Relaxed structures: YFe4Ge2

The outermost plane of Ge on both faces of a (100) film of YFe4Ge2 was replaced by Si, Sn or Pb. The film has 14 atoms in its cell. They relaxed, at the in-plane lattice that an earlier step gave it.

A (100) film of YFe4Ge2, about 7 Å thick, spin-polarized, relaxed in PBEsol:
14
Lattice="7.1304 0 0 0 3.7408 0 0 0 19.6856" pbc="T T F"
Ge 5.232 1.87 6.407
Fe 4.22 0 7.34
Fe 2.826 1.87 7.501
Y 7.081 0 7.918
Fe 4.664 1.87 8.782
Fe 2.958 0 9.182
Ge 1.54 1.87 9.506
Ge 5.105 0 10.18
Fe 6.523 1.87 10.503
Fe 1.099 0 10.904
Y 3.516 1.87 11.767
Fe 6.391 0 12.185
Fe 0.655 1.87 12.346
Ge 1.667 0 13.279

A (100) film of YFe4Ge2, about 7 Å thick, with Si for the outermost Ge, spin-polarized, relaxed in PBEsol:
14
Lattice="7.1304 0 0 0 3.7408 0 0 0 19.8739" pbc="T T F"
Si 5.192 1.87 6.617
Fe 4.228 0 7.405
Fe 2.836 1.87 7.586
Y 7.075 0 8.006
Fe 4.675 1.87 8.889
Fe 2.97 0 9.272
Ge 1.546 1.87 9.589
Ge 5.111 0 10.285
Fe 6.535 1.87 10.602
Fe 1.11 0 10.985
Y 3.51 1.87 11.868
Fe 6.401 0 12.287
Fe 0.662 1.87 12.469
Si 1.627 0 13.257

A (100) film of YFe4Ge2, about 7 Å thick, with Sn for the outermost Ge, spin-polarized, relaxed in PBEsol:
14
Lattice="7.1304 0 0 0 3.7408 0 0 0 19.8739" pbc="T T F"
Sn 5.307 1.87 6.155
Fe 4.121 0 7.419
Fe 2.755 1.87 7.613
Y 0.028 0 8.04
Fe 4.678 1.87 8.786
Fe 2.949 0 9.288
Ge 1.554 1.87 9.67
Ge 5.119 0 10.204
Fe 6.514 1.87 10.586
Fe 1.113 0 11.088
Y 3.593 1.87 11.834
Fe 6.32 0 12.26
Fe 0.556 1.87 12.455
Sn 1.742 0 13.719

A (100) film of YFe4Ge2, about 7 Å thick, with Pb for the outermost Ge, spin-polarized, relaxed in PBEsol:
14
Lattice="7.1304 0 0 0 3.7408 0 0 0 19.8739" pbc="T T F"
Pb 5.244 1.87 5.907
Fe 4.161 0 7.439
Fe 2.762 1.87 7.632
Y 0.018 0 8.057
Fe 4.72 1.87 8.756
Fe 2.943 0 9.273
Ge 1.543 1.87 9.671
Ge 5.108 0 10.203
Fe 6.508 1.87 10.601
Fe 1.155 0 11.118
Y 3.584 1.87 11.817
Fe 6.327 0 12.242
Fe 0.596 1.87 12.435
Pb 1.679 0 13.967
